Relaxed structures: Pnma TlAgTe(100) on Fd-3m MgSc2S4(100)

3 cells of TlAgTe(100) on 2 of MgSc2S4(100), with [001] along [011]; the film is strained by +2.8% and −4.0% in the plane and +1.1% along its normal. The learned potential PET-MAD placed the film on the substrate, for up to three pairs of terminations. DFT then relaxed up to 6 Å on each side of the interface, with the rest of the substrate held and the rest of the film rigid, and the same atoms of each slab alone.

The strained slab of Pnma TlAgTe(100) alone (36 Ag, 36 Te and 36 Tl atoms), relaxed in r2SCAN+rVV10:
108
Lattice="7.5195 0 0 0 15.0391 0 0 0 40.32" pbc="T T F"
Tl 4.989 1.851 7.139
Tl 4.991 6.866 7.136
Tl 4.99 11.877 7.136
Te 3.124 4.357 8.345
Te 3.123 9.369 8.345
Te 3.125 14.382 8.349
Ag 1.981 1.851 8.827
Ag 1.98 6.863 8.824
Ag 1.981 11.876 8.827
Te 6.887 1.849 9.757
Ag 5.482 4.356 9.824
Te 6.887 6.862 9.757
Ag 5.478 9.367 9.829
Te 6.887 11.873 9.757
Ag 5.489 14.381 9.817
Tl 3.679 1.847 11.344
Tl 3.679 6.861 11.342
Tl 3.679 11.878 11.344
Tl 1.028 4.356 11.399
Tl 1.029 9.369 11.398
Tl 1.026 14.381 11.398
Ag 6.618 1.851 12.759
Ag 6.618 6.864 12.759
Ag 6.618 11.877 12.759
Te 5.267 4.354 12.93
Te 5.267 9.367 12.93
Te 5.267 14.38 12.93
Te 1.506 1.846 14.15
Te 1.506 6.859 14.15
Te 1.506 11.872 14.15
Ag 2.857 4.354 14.32
Ag 2.857 9.367 14.32
Ag 2.857 14.38 14.32
Tl 4.762 1.845 15.603
Tl 4.762 6.858 15.603
Tl 4.762 11.871 15.603
Tl 7.363 4.334 15.888
Tl 7.363 9.347 15.888
Tl 7.363 14.36 15.888
Ag 1.752 1.822 17.175
Ag 1.752 6.835 17.175
Ag 1.752 11.848 17.175
Te 3.103 4.334 17.34
Te 3.103 9.347 17.34
Te 3.103 14.36 17.34
Te 6.862 1.827 18.563
Te 6.862 6.84 18.563
Te 6.862 11.853 18.563
Ag 5.508 4.329 18.735
Ag 5.508 9.342 18.735
Ag 5.508 14.355 18.735
Tl 3.601 1.831 20.018
Tl 3.601 6.844 20.018
Tl 3.601 11.857 20.018
Tl 1.002 4.355 20.297
Tl 1.002 9.368 20.297
Tl 1.002 14.382 20.297
Ag 6.618 1.851 21.584
Ag 6.618 6.864 21.584
Ag 6.618 11.877 21.584
Te 5.267 4.354 21.755
Te 5.267 9.367 21.755
Te 5.267 14.38 21.755
Te 1.506 1.846 22.975
Te 1.506 6.859 22.975
Te 1.506 11.872 22.975
Ag 2.857 4.354 23.145
Ag 2.857 9.367 23.145
Ag 2.857 14.38 23.145
Tl 4.762 1.845 24.427
Tl 4.762 6.858 24.427
Tl 4.762 11.871 24.427
Tl 7.363 4.334 24.713
Tl 7.363 9.347 24.713
Tl 7.363 14.36 24.713
Ag 1.752 1.822 26
Ag 1.752 6.835 26
Ag 1.752 11.848 26
Te 3.103 4.334 26.165
Te 3.103 9.347 26.165
Te 3.103 14.36 26.165
Te 6.862 1.827 27.388
Te 6.862 6.84 27.388
Te 6.862 11.853 27.388
Ag 5.508 4.329 27.559
Ag 5.508 9.342 27.559
Ag 5.508 14.355 27.559
Tl 3.573 1.824 28.906
Tl 3.573 6.837 28.906
Tl 3.573 11.85 28.906
Tl 0.937 4.335 28.972
Tl 0.937 9.348 28.972
Tl 0.937 14.361 28.972
Ag 6.625 1.825 30.467
Te 5.23 4.332 30.548
Ag 6.625 6.838 30.467
Te 5.23 9.345 30.548
Ag 6.625 11.851 30.467
Te 5.23 14.358 30.548
Ag 2.642 4.342 31.53
Ag 2.642 9.355 31.53
Ag 2.642 14.368 31.53
Te 1.461 1.837 31.963
Te 1.461 6.85 31.963
Te 1.461 11.863 31.963
Tl 7.111 4.34 33.2
Tl 7.111 9.353 33.2
Tl 7.111 14.366 33.2

The interface (36 Ag, 14 Mg, 56 S, 28 Sc, 36 Te and 36 Tl atoms), relaxed in r2SCAN+rVV10:
206
Lattice="7.5195 0 0 0 15.0391 0 0 0 60.48" pbc="T T F"
S 5.632 0.377 7.326
S 5.632 7.897 7.326
S 1.776 1.713 8.061
S 1.776 9.232 8.061
Sc 3.732 0.363 8.616
Sc 3.732 7.882 8.616
Mg 7.416 0.268 8.838
Mg 7.416 7.788 8.838
S 3.67 5.584 10
S 3.67 13.103 10
Sc 1.825 3.394 10.096
Sc 1.825 10.914 10.096
S 0.039 5.493 10.246
S 0.039 13.012 10.246
S 3.916 1.965 10.573
S 7.278 2.042 10.568
Sc 5.59 3.922 10.564
S 3.916 9.484 10.573
S 7.278 9.561 10.568
Sc 5.59 11.442 10.564
Mg 3.811 7.317 11.817
Mg 3.811 14.836 11.817
S 1.825 3.767 12.789
S 1.825 11.287 12.789
Sc 0.116 5.681 12.935
Sc 0.116 13.201 12.935
Sc 0.025 1.949 13.043
S 5.797 3.899 13.019
Sc 0.025 9.469 13.043
S 5.797 11.418 13.019
S 1.787 0.047 13.092
S 5.83 7.513 13.107
S 1.787 7.566 13.092
S 5.83 15.033 13.107
Mg 3.76 3.76 14.329
Mg 3.76 11.279 14.329
S 0 1.769 15.58
S 0 5.751 15.58
S 0 9.288 15.58
S 0 13.27 15.58
Sc 1.88 0 15.658
Sc 5.64 0 15.658
S 3.76 1.769 15.737
S 3.76 5.751 15.737
Sc 1.88 7.52 15.658
Sc 5.64 7.52 15.658
S 3.76 9.288 15.737
S 3.76 13.27 15.737
Mg 0 3.76 16.987
Mg 0 11.279 16.987
S 1.991 0 18.238
S 5.529 0 18.238
S 1.991 7.52 18.238
S 5.529 7.52 18.238
Sc 3.76 1.88 18.317
Sc 3.76 5.64 18.317
Sc 3.76 9.399 18.317
Sc 3.76 13.159 18.317
S 1.991 3.76 18.395
S 5.529 3.76 18.395
S 1.991 11.279 18.395
S 5.529 11.279 18.395
Mg 0 0 19.646
Mg 0 7.52 19.646
S 3.745 12.99 20.849
S 0.065 2.097 20.898
S 3.765 2.073 20.894
S 3.8 5.558 20.877
Sc 5.672 3.824 20.981
Sc 1.899 3.856 21.013
S 3.776 9.537 20.977
S 7.501 9.539 20.979
Sc 1.854 11.31 20.977
Sc 5.66 11.34 20.975
S 0.008 5.59 21.145
S 0.021 13.069 21.05
Mg 3.706 14.991 22.078
Mg 3.916 7.464 22.317
S 5.777 0.177 23.222
Sc 0.022 1.885 23.36
Sc 7.499 9.408 23.429
S 1.674 11.343 23.545
S 1.843 3.704 23.6
S 5.766 3.724 23.623
S 5.802 11.332 23.612
S 1.921 0.174 23.744
S 1.834 7.601 23.687
Sc 7.477 13.401 23.728
Sc 0.01 5.682 23.816
S 5.766 7.652 23.885
Mg 3.724 10.244 24.24
Mg 3.845 2.16 24.297
S 7.34 14.152 26.019
S 0.303 5.766 26.235
Sc 2.245 7.231 26.217
S 4.279 0.794 26.251
S 3.21 9.44 26.38
Sc 2.045 14.962 26.506
Tl 6.323 3.024 27.192
Tl 5.558 12.524 27.511
Tl 5.566 7.36 27.567
Te 1.844 2.297 28.393
Te 2.281 12.784 28.561
Ag 3.565 10.248 28.78
Ag 3.721 0.281 28.893
Ag 3.237 4.613 28.886
Te 2.302 7.26 29.068
Te 5.804 4.816 29.997
Te 6.04 9.839 29.98
Ag 7.478 12.305 30.051
Te 6.089 14.845 30.093
Ag 7.279 7.244 30.199
Ag 7.34 2.408 30.259
Tl 1.72 14.884 31.334
Tl 1.716 9.934 31.424
Tl 1.707 4.787 31.578
Tl 4.333 12.426 31.644
Tl 4.279 2.257 31.694
Tl 4.318 7.378 31.831
Ag 6.209 4.834 33.005
Ag 6.209 9.847 33.005
Ag 6.209 14.86 33.005
Te 0.04 2.331 33.176
Te 0.04 7.344 33.176
Te 0.04 12.357 33.176
Te 3.8 4.839 34.396
Te 3.8 9.852 34.396
Te 3.8 14.865 34.396
Ag 2.45 2.33 34.565
Ag 2.45 7.343 34.565
Ag 2.45 12.356 34.565
Tl 0.544 4.84 35.848
Tl 0.544 9.853 35.848
Tl 0.544 14.866 35.848
Tl 5.463 2.351 36.133
Tl 5.463 7.364 36.133
Tl 5.463 12.377 36.133
Ag 3.555 4.862 37.421
Ag 3.555 9.875 37.421
Ag 3.555 14.888 37.421
Te 2.204 2.35 37.586
Te 2.204 7.363 37.586
Te 2.204 12.376 37.586
Te 5.964 4.857 38.809
Te 5.964 9.87 38.809
Te 5.964 14.884 38.809
Ag 7.318 2.356 38.98
Ag 7.318 7.369 38.98
Ag 7.318 12.382 38.98
Tl 1.706 4.853 40.264
Tl 1.706 9.866 40.264
Tl 1.706 14.879 40.264
Tl 4.305 2.329 40.543
Tl 4.305 7.342 40.543
Tl 4.305 12.355 40.543
Ag 6.209 4.834 41.829
Ag 6.209 9.847 41.829
Ag 6.209 14.86 41.829
Te 0.04 2.331 42.001
Te 0.04 7.344 42.001
Te 0.04 12.357 42.001
Te 3.8 4.839 43.22
Te 3.8 9.852 43.22
Te 3.8 14.865 43.22
Ag 2.45 2.33 43.39
Ag 2.45 7.343 43.39
Ag 2.45 12.356 43.39
Tl 0.544 4.84 44.673
Tl 0.544 9.853 44.673
Tl 0.544 14.866 44.673
Tl 5.463 2.351 44.958
Tl 5.463 7.364 44.958
Tl 5.463 12.377 44.958
Ag 3.555 4.862 46.246
Ag 3.555 9.875 46.246
Ag 3.555 14.888 46.246
Te 2.204 2.35 46.411
Te 2.204 7.363 46.411
Te 2.204 12.376 46.411
Te 5.964 4.857 47.633
Te 5.964 9.87 47.633
Te 5.964 14.884 47.633
Ag 7.318 2.356 47.805
Ag 7.318 7.369 47.805
Ag 7.318 12.382 47.805
Tl 1.762 4.861 49.159
Tl 1.762 9.874 49.159
Tl 1.762 14.887 49.159
Tl 4.332 2.351 49.275
Tl 4.332 7.364 49.275
Tl 4.332 12.377 49.275
Ag 5.996 4.855 50.562
Ag 5.996 9.868 50.562
Ag 5.996 14.881 50.562
Te 7.512 2.347 50.838
Te 7.512 7.36 50.838
Te 7.512 12.373 50.838
Ag 2.671 2.35 51.775
Ag 2.671 7.363 51.775
Ag 2.671 12.376 51.775
Te 3.791 4.856 52.251
Te 3.791 9.869 52.251
Te 3.791 14.882 52.251
Tl 0.423 4.861 53.122
Tl 0.423 9.874 53.122
Tl 0.423 14.887 53.122

The strained slab of Pnma TlAgTe(100) alone (36 Ag, 36 Te and 36 Tl atoms), relaxed in r2SCAN+rVV10:
108
Lattice="7.5195 0 0 0 15.0391 0 0 0 40.32" pbc="T T F"
Tl 5.612 2.343 7.53
Tl 5.617 7.354 7.524
Tl 5.613 12.37 7.531
Te 2.328 2.348 8.289
Te 2.33 7.358 8.29
Te 2.332 12.374 8.296
Ag 3.458 4.852 8.791
Ag 3.454 9.865 8.792
Ag 3.456 14.884 8.792
Te 6.123 4.85 9.749
Te 6.122 9.863 9.749
Te 6.122 14.877 9.75
Ag 0.14 2.341 9.996
Ag 0.137 7.358 9.993
Ag 0.134 12.368 9.992
Tl 1.754 4.85 11.268
Tl 1.755 9.863 11.271
Tl 1.755 14.873 11.27
Tl 4.321 2.344 11.396
Tl 4.32 7.354 11.39
Tl 4.322 12.368 11.394
Ag 6.272 4.847 12.756
Ag 6.272 9.86 12.756
Ag 6.272 14.873 12.756
Te 0.103 2.344 12.927
Te 0.103 7.357 12.927
Te 0.103 12.37 12.927
Te 3.864 4.852 14.147
Te 3.864 9.865 14.147
Te 3.864 14.878 14.147
Ag 2.513 2.344 14.316
Ag 2.513 7.356 14.316
Ag 2.513 12.369 14.316
Tl 0.608 4.853 15.599
Tl 0.608 9.866 15.599
Tl 0.608 14.879 15.599
Tl 5.527 2.364 15.884
Tl 5.527 7.377 15.884
Tl 5.527 12.39 15.884
Ag 3.619 4.876 17.172
Ag 3.619 9.889 17.172
Ag 3.619 14.902 17.172
Te 2.267 2.364 17.337
Te 2.267 7.377 17.337
Te 2.267 12.39 17.337
Te 6.028 4.871 18.56
Te 6.028 9.884 18.56
Te 6.028 14.897 18.56
Ag 7.382 2.369 18.731
Ag 7.382 7.382 18.731
Ag 7.382 12.395 18.731
Tl 1.77 4.867 20.014
Tl 1.77 9.88 20.014
Tl 1.77 14.893 20.014
Tl 4.369 2.342 20.294
Tl 4.369 7.356 20.294
Tl 4.369 12.369 20.294
Ag 6.272 4.847 21.58
Ag 6.272 9.86 21.58
Ag 6.272 14.873 21.58
Te 0.103 2.344 21.751
Te 0.103 7.357 21.751
Te 0.103 12.37 21.751
Te 3.864 4.852 22.971
Te 3.864 9.865 22.971
Te 3.864 14.878 22.971
Ag 2.513 2.344 23.141
Ag 2.513 7.356 23.141
Ag 2.513 12.369 23.141
Tl 0.608 4.853 24.424
Tl 0.608 9.866 24.424
Tl 0.608 14.879 24.424
Tl 5.527 2.364 24.709
Tl 5.527 7.377 24.709
Tl 5.527 12.39 24.709
Ag 3.619 4.876 25.996
Ag 3.619 9.889 25.996
Ag 3.619 14.902 25.996
Te 2.267 2.364 26.161
Te 2.267 7.377 26.161
Te 2.267 12.39 26.161
Te 6.028 4.871 27.384
Te 6.028 9.884 27.384
Te 6.028 14.897 27.384
Ag 7.382 2.369 27.556
Ag 7.382 7.382 27.556
Ag 7.382 12.395 27.556
Tl 1.826 4.874 28.91
Tl 1.826 9.887 28.91
Tl 1.826 14.9 28.91
Tl 4.396 2.364 29.026
Tl 4.396 7.377 29.026
Tl 4.396 12.39 29.026
Ag 6.06 4.869 30.312
Ag 6.06 9.882 30.312
Ag 6.06 14.895 30.312
Te 0.056 2.36 30.589
Te 0.056 7.373 30.589
Te 0.056 12.386 30.589
Ag 2.735 2.363 31.526
Ag 2.735 7.376 31.526
Ag 2.735 12.389 31.526
Te 3.854 4.87 32.002
Te 3.854 9.883 32.002
Te 3.854 14.896 32.002
Tl 0.486 4.874 32.873
Tl 0.486 9.887 32.873
Tl 0.486 14.9 32.873
